Relaxed structures from a DFT study of HfCp2Cl2 adsorbed on Ru(0001), with a quarter layer of O in hcp hollows (2×2)

They can include metastable forms and reference structures, such as a clean host or a free molecule. Learned potentials proposed many of the starting structures, and made any amorphous part.

A slab (C10Cl2H10HfO4Ru64), relaxed in r2SCAN+rVV10 with the first 32 atoms held:
91
Lattice="10.788 0 0 -5.394 9.3427 0 0 0 28" pbc="T T F"
Ru 0 1.557 5
Ru 2.697 1.557 5
Ru 5.394 1.557 5
Ru 8.091 1.557 5
Ru -1.349 3.893 5
Ru 1.349 3.893 5
Ru 4.045 3.893 5
Ru 6.743 3.893 5
Ru -2.697 6.229 5
Ru 0 6.229 5
Ru 2.697 6.229 5
Ru 5.394 6.229 5
Ru -4.045 8.564 5
Ru -1.349 8.564 5
Ru 1.349 8.564 5
Ru 4.045 8.564 5
Ru 1.349 0.779 7.126
Ru 4.045 0.779 7.126
Ru 6.743 0.779 7.126
Ru 9.44 0.779 7.126
Ru 0 3.114 7.126
Ru 2.697 3.114 7.126
Ru 5.394 3.114 7.126
Ru 8.091 3.114 7.126
Ru -1.349 5.45 7.126
Ru 1.349 5.45 7.126
Ru 4.045 5.45 7.126
Ru 6.743 5.45 7.126
Ru -2.697 7.786 7.126
Ru 0 7.786 7.126
Ru 2.697 7.786 7.126
Ru 5.394 7.786 7.126
Ru 0.006 1.554 9.218
Ru 5.403 1.555 9.213
Ru -2.69 6.222 9.213
Ru 2.703 6.225 9.218
Ru 2.711 1.536 9.26
Ru 8.094 1.531 9.264
Ru -1.324 3.904 9.264
Ru 1.332 3.903 9.26
Ru 4.065 3.903 9.286
Ru 6.717 3.908 9.274
Ru 0.003 6.199 9.274
Ru 5.395 6.208 9.286
Ru -4.019 8.563 9.26
Ru -1.368 8.575 9.261
Ru 1.376 8.576 9.274
Ru 4.029 8.573 9.26
Ru 1.452 0.72 11.313
Ru 3.986 0.727 11.341
Ru 9.37 0.749 11.341
Ru 2.664 3.105 11.315
Ru 8.097 3.112 11.263
Ru -0.011 3.189 11.344
Ru -0.001 7.787 11.269
Ru 5.386 7.819 11.317
Ru -2.682 7.865 11.342
Ru 6.836 0.732 11.362
Ru 5.403 3.202 11.362
Ru -1.261 5.393 11.364
Ru 1.258 5.414 11.354
Ru 4.133 5.4 11.363
Ru 6.672 5.4 11.363
Ru 2.684 7.883 11.355
O 5.407 1.546 12.492
O -2.681 6.226 12.493
O 2.694 6.231 12.466
O 0.101 1.499 12.629
H 8.685 2.525 13.733
Cl 2.225 3.202 13.749
Cl 5.085 8.154 13.755
H 3.869 0.832 14.091
H -2.898 7.863 14.16
Hf 0.737 1.132 14.624
C 9.206 2.344 14.665
C 3.186 0.51 14.862
H -0.305 4.146 14.868
C -2.922 8.649 14.9
H 8.472 0.324 15.223
C -0.628 3.191 15.255
C 9.102 1.173 15.44
C 2.861 1.252 16.034
C -3.701 8.638 16.093
H 3.25 2.226 16.287
C -0.146 2.554 16.426
H -4.364 7.844 16.4
C 9.976 1.305 16.544
C 1.993 0.468 16.812
H 0.573 2.966 17.116
H 10.089 0.589 17.341
H 1.574 0.752 17.765

A slab (C10Cl2H10HfO4Ru64), relaxed in r2SCAN+rVV10 with the first 32 atoms held:
91
Lattice="10.788 0 0 -5.394 9.3427 0 0 0 28" pbc="T T F"
Ru 0 1.557 5
Ru 2.697 1.557 5
Ru 5.394 1.557 5
Ru 8.091 1.557 5
Ru -1.349 3.893 5
Ru 1.349 3.893 5
Ru 4.045 3.893 5
Ru 6.743 3.893 5
Ru -2.697 6.229 5
Ru 0 6.229 5
Ru 2.697 6.229 5
Ru 5.394 6.229 5
Ru -4.045 8.564 5
Ru -1.349 8.564 5
Ru 1.349 8.564 5
Ru 4.045 8.564 5
Ru 1.349 0.779 7.126
Ru 4.045 0.779 7.126
Ru 6.743 0.779 7.126
Ru 9.44 0.779 7.126
Ru 0 3.114 7.126
Ru 2.697 3.114 7.126
Ru 5.394 3.114 7.126
Ru 8.091 3.114 7.126
Ru -1.349 5.45 7.126
Ru 1.349 5.45 7.126
Ru 4.045 5.45 7.126
Ru 6.743 5.45 7.126
Ru -2.697 7.786 7.126
Ru 0 7.786 7.126
Ru 2.697 7.786 7.126
Ru 5.394 7.786 7.126
Ru 0.007 1.554 9.219
Ru 5.401 1.55 9.213
Ru -2.688 6.226 9.213
Ru 2.702 6.225 9.218
Ru 2.698 1.536 9.286
Ru 8.095 1.528 9.274
Ru -1.321 3.905 9.274
Ru 1.332 3.902 9.261
Ru 4.071 3.892 9.26
Ru 6.724 3.904 9.261
Ru 0.003 6.202 9.264
Ru 5.408 6.207 9.26
Ru -4.026 8.574 9.286
Ru -1.374 8.579 9.274
Ru 1.373 8.575 9.264
Ru 4.03 8.575 9.26
Ru 2.689 3.148 11.316
Ru 8.09 3.115 11.269
Ru 5.41 3.192 11.34
Ru 1.279 5.422 11.344
Ru 4.149 5.391 11.313
Ru 6.682 5.397 11.341
Ru 0.006 7.782 11.263
Ru 5.362 7.776 11.316
Ru 2.688 7.86 11.342
Ru 1.436 0.728 11.363
Ru 3.975 0.727 11.362
Ru 6.831 0.721 11.363
Ru 9.35 0.742 11.355
Ru -0.013 3.211 11.355
Ru -1.255 5.403 11.364
Ru -2.688 7.872 11.363
O -0.003 1.559 12.466
O 5.411 1.553 12.492
O -2.686 6.216 12.493
O 2.8 6.172 12.63
Cl 2.382 3.483 13.75
H 0.787 7.528 13.736
Cl 4.934 7.864 13.754
H 5.244 3.225 14.097
H 6.579 5.559 14.144
Hf 3.441 5.803 14.623
C 1.221 7.191 14.669
C 5.192 3.982 14.864
H 0.317 5.182 14.926
C 5.888 5.197 14.89
H 2.6 8.856 15.171
C 0.984 5.95 15.287
C 2.19 7.888 15.415
C 4.393 3.908 16.041
C 5.522 5.888 16.081
H 3.738 3.092 16.303
C 1.793 5.881 16.448
H 5.888 6.858 16.379
C 2.537 7.089 16.53
C 4.653 5.055 16.81
H 1.811 5.067 17.155
H 3.225 7.368 17.31
H 4.205 5.288 17.764

A slab (C10Cl2H10HfO4Ru64), relaxed in r2SCAN+rVV10 with the first 32 atoms held:
91
Lattice="10.788 0 0 -5.394 9.3427 0 0 0 28" pbc="T T F"
Ru 0 1.557 5
Ru 2.697 1.557 5
Ru 5.394 1.557 5
Ru 8.091 1.557 5
Ru -1.349 3.893 5
Ru 1.349 3.893 5
Ru 4.045 3.893 5
Ru 6.743 3.893 5
Ru -2.697 6.229 5
Ru 0 6.229 5
Ru 2.697 6.229 5
Ru 5.394 6.229 5
Ru -4.045 8.564 5
Ru -1.349 8.564 5
Ru 1.349 8.564 5
Ru 4.045 8.564 5
Ru 1.349 0.779 7.126
Ru 4.045 0.779 7.126
Ru 6.743 0.779 7.126
Ru 9.44 0.779 7.126
Ru 0 3.114 7.126
Ru 2.697 3.114 7.126
Ru 5.394 3.114 7.126
Ru 8.091 3.114 7.126
Ru -1.349 5.45 7.126
Ru 1.349 5.45 7.126
Ru 4.045 5.45 7.126
Ru 6.743 5.45 7.126
Ru -2.697 7.786 7.126
Ru 0 7.786 7.126
Ru 2.697 7.786 7.126
Ru 5.394 7.786 7.126
Ru 0.006 1.553 9.213
Ru 5.402 1.553 9.215
Ru -2.691 6.224 9.214
Ru 2.704 6.226 9.215
Ru 2.702 1.528 9.271
Ru 8.096 1.527 9.275
Ru -1.321 3.901 9.271
Ru 1.324 3.908 9.269
Ru 4.074 3.904 9.27
Ru 6.718 3.908 9.267
Ru 0.006 6.204 9.275
Ru 5.4 6.199 9.269
Ru -4.019 8.575 9.27
Ru -1.369 8.577 9.27
Ru 1.372 8.572 9.278
Ru 4.02 8.579 9.27
Ru 2.698 3.115 11.266
Ru 8.09 3.116 11.267
Ru -0.007 7.783 11.316
Ru 5.394 7.784 11.265
Ru -2.707 7.871 11.347
Ru 1.432 0.731 11.361
Ru 3.963 0.745 11.35
Ru 6.834 0.742 11.361
Ru 9.365 0.735 11.365
Ru 0.001 3.2 11.361
Ru 5.394 3.205 11.363
Ru -1.273 5.392 11.35
Ru 1.277 5.393 11.355
Ru 4.133 5.4 11.362
Ru 6.667 5.408 11.363
Ru 2.712 7.874 11.357
O 0.01 1.554 12.499
O 5.395 1.557 12.492
O -2.687 6.228 12.506
O 2.706 6.22 12.486
Cl 0.18 7.838 13.809
H -0.653 4.95 13.98
H -3.541 8.154 14.032
H 3.68 0.768 14.306
C -0.912 5.092 15.021
H 7.662 5.243 14.951
C -3.139 8.522 14.966
C 3.209 0.222 15.111
C -2.217 5.254 15.534
Hf -1.107 7.429 15.892
H 1.08 5.159 16.007
C 0.005 5.19 16.09
C -3.482 8.065 16.256
C 3.47 0.386 16.482
H -4.203 7.294 16.478
H 4.186 1.066 16.913
C -2.105 5.428 16.942
C -2.708 8.784 17.197
C -0.736 5.382 17.28
Cl 0.668 8.195 17.303
H -2.922 5.556 17.635
H -0.322 5.518 18.267
H -2.722 8.657 18.27

The free adsorbate (C10Cl2H10Hf), relaxed in r2SCAN+rVV10:
23
C10Cl2H10Hf
Hf -0.02 -0.048 -0.68
C 1.184 -0.849 1.358
C 1.029 -1.973 0.521
C 1.828 -1.77 -0.635
C 2.459 -0.521 -0.515
C 2.044 0.069 0.705
H 0.716 -0.705 2.318
H 0.405 -2.833 0.714
H 1.894 -2.437 -1.479
H 3.097 -0.061 -1.251
H 2.348 1.035 1.078
C -1.742 0.202 1.095
C -0.954 1.387 1.127
C -1.187 2.093 -0.068
C -2.109 1.352 -0.846
C -2.467 0.2 -0.116
H -1.796 -0.55 1.867
H -0.296 1.691 1.926
H -0.709 3.013 -0.365
H -2.447 1.606 -1.838
H -3.13 -0.579 -0.453
Cl 0.851 1.4 -2.375
Cl -0.997 -1.721 -2.087

A slab (C10Cl2H10HfO4Ru64), relaxed in rev-vdW-DF2 with the first 32 atoms held:
91
Lattice="10.8452 0 0 -5.4226 9.3922 0 0 0 28.1484" pbc="T T F"
Ru 0 1.565 5.027
Ru 2.711 1.565 5.027
Ru 5.423 1.565 5.027
Ru 8.134 1.565 5.027
Ru -1.356 3.914 5.027
Ru 1.356 3.914 5.027
Ru 4.066 3.914 5.027
Ru 6.779 3.914 5.027
Ru -2.711 6.262 5.027
Ru 0 6.262 5.027
Ru 2.711 6.262 5.027
Ru 5.423 6.262 5.027
Ru -4.066 8.609 5.027
Ru -1.356 8.609 5.027
Ru 1.356 8.609 5.027
Ru 4.066 8.609 5.027
Ru 1.356 0.783 7.164
Ru 4.066 0.783 7.164
Ru 6.779 0.783 7.164
Ru 9.49 0.783 7.164
Ru 0 3.131 7.164
Ru 2.711 3.131 7.164
Ru 5.423 3.131 7.164
Ru 8.134 3.131 7.164
Ru -1.356 5.479 7.164
Ru 1.356 5.479 7.164
Ru 4.066 5.479 7.164
Ru 6.779 5.479 7.164
Ru -2.711 7.827 7.164
Ru 0 7.827 7.164
Ru 2.711 7.827 7.164
Ru 5.423 7.827 7.164
Ru 2.711 1.546 9.334
Ru 8.137 1.537 9.32
Ru 0.006 1.562 9.268
Ru 5.429 1.559 9.264
Ru -1.329 3.926 9.32
Ru 1.341 3.922 9.309
Ru 4.091 3.914 9.308
Ru 6.76 3.924 9.307
Ru 0.002 6.237 9.311
Ru 5.435 6.241 9.308
Ru -2.702 6.26 9.264
Ru 2.717 6.259 9.266
Ru -4.05 8.62 9.334
Ru -1.38 8.624 9.32
Ru 1.378 8.621 9.311
Ru 4.053 8.619 9.309
Ru 8.133 3.132 11.33
Ru 0.006 7.824 11.324
Ru 1.441 0.734 11.424
Ru 3.999 0.733 11.422
Ru 6.865 0.726 11.422
Ru 9.402 0.75 11.414
Ru -0.015 3.224 11.414
Ru 2.705 3.165 11.382
Ru 5.439 3.206 11.397
Ru -1.263 5.433 11.423
Ru 4.166 5.423 11.377
Ru 6.722 5.427 11.398
Ru 1.292 5.457 11.401
Ru 5.391 7.816 11.381
Ru -2.702 7.911 11.422
Ru 2.7 7.894 11.399
O -0.002 1.567 12.537
O 5.44 1.56 12.56
O -2.699 6.25 12.56
O 2.813 6.207 12.699
Cl 2.423 3.505 13.821
H 0.806 7.539 13.831
Cl 4.972 7.892 13.821
H 5.295 3.234 14.171
H 6.64 5.577 14.207
Hf 3.488 5.825 14.701
C 1.257 7.205 14.766
C 5.243 4 14.94
H 0.357 5.184 15.046
C 5.942 5.218 14.959
H 2.639 8.89 15.247
C 1.032 5.962 15.396
C 2.235 7.913 15.501
C 4.445 3.93 16.124
C 5.581 5.915 16.154
H 3.788 3.107 16.395
H 5.955 6.892 16.452
C 1.857 5.904 16.553
C 2.599 7.119 16.62
C 4.712 5.083 16.893
H 1.881 5.09 17.273
H 3.296 7.41 17.399
H 4.272 5.317 17.858

A slab (C10Cl2H10HfO4Ru64), relaxed in vdW-DF2 with the first 32 atoms held:
91
Lattice="11.1785 0 0 -5.5893 9.6809 0 0 0 29.0136" pbc="T T F"
Ru 0 1.613 5.181
Ru 2.795 1.613 5.181
Ru 5.589 1.613 5.181
Ru 8.384 1.613 5.181
Ru -1.398 4.034 5.181
Ru 1.398 4.034 5.181
Ru 4.191 4.034 5.181
Ru 6.987 4.034 5.181
Ru -2.795 6.455 5.181
Ru 0 6.455 5.181
Ru 2.795 6.455 5.181
Ru 5.589 6.455 5.181
Ru -4.191 8.874 5.181
Ru -1.398 8.874 5.181
Ru 1.398 8.874 5.181
Ru 4.191 8.874 5.181
Ru 1.398 0.807 7.384
Ru 4.191 0.807 7.384
Ru 6.987 0.807 7.384
Ru 9.782 0.807 7.384
Ru 0 3.227 7.384
Ru 2.795 3.227 7.384
Ru 5.589 3.227 7.384
Ru 8.384 3.227 7.384
Ru -1.398 5.647 7.384
Ru 1.398 5.647 7.384
Ru 4.191 5.647 7.384
Ru 6.987 5.647 7.384
Ru -2.795 8.068 7.384
Ru 0 8.068 7.384
Ru 2.795 8.068 7.384
Ru 5.589 8.068 7.384
Ru 0.006 1.61 9.544
Ru 5.595 1.606 9.539
Ru -2.786 6.453 9.539
Ru 2.8 6.451 9.549
Ru 2.794 1.592 9.628
Ru 8.387 1.579 9.609
Ru -1.366 4.049 9.609
Ru 1.379 4.044 9.596
Ru 4.217 4.032 9.597
Ru 6.964 4.047 9.593
Ru 0.003 6.425 9.598
Ru 5.603 6.433 9.597
Ru -4.174 8.885 9.629
Ru -1.428 8.892 9.611
Ru 1.424 8.886 9.599
Ru 4.174 8.884 9.597
Ru 8.384 3.227 11.669
Ru 2.784 3.264 11.725
Ru 5.607 3.318 11.747
Ru 4.307 5.581 11.721
Ru 6.916 5.586 11.748
Ru 0.008 8.062 11.663
Ru 5.552 8.058 11.727
Ru 1.498 0.749 11.779
Ru 4.112 0.748 11.779
Ru 7.086 0.738 11.777
Ru 9.675 0.763 11.767
Ru -0.016 3.34 11.766
Ru -1.288 5.595 11.778
Ru 1.322 5.621 11.754
Ru 2.781 8.145 11.754
Ru -2.785 8.166 11.779
O -0.008 1.618 12.866
O 5.612 1.615 12.899
O -2.786 6.433 12.899
O 2.929 6.374 13.104
Cl 2.473 3.617 14.291
H 0.763 7.761 14.334
Cl 5.077 8.152 14.299
H 5.432 3.406 14.674
H 6.756 5.757 14.719
Hf 3.547 6.015 15.143
C 1.23 7.421 15.246
C 5.366 4.168 15.433
H 0.348 5.394 15.524
C 6.059 5.397 15.457
H 2.601 9.106 15.745
C 1.018 6.166 15.867
C 2.211 8.129 15.984
C 4.572 4.084 16.623
C 5.695 6.085 16.661
H 3.931 3.26 16.892
C 1.858 6.098 17.018
H 6.062 7.052 16.965
C 2.594 7.322 17.093
C 4.825 5.242 17.396
H 1.887 5.288 17.728
H 3.284 7.609 17.869
H 4.385 5.469 18.353
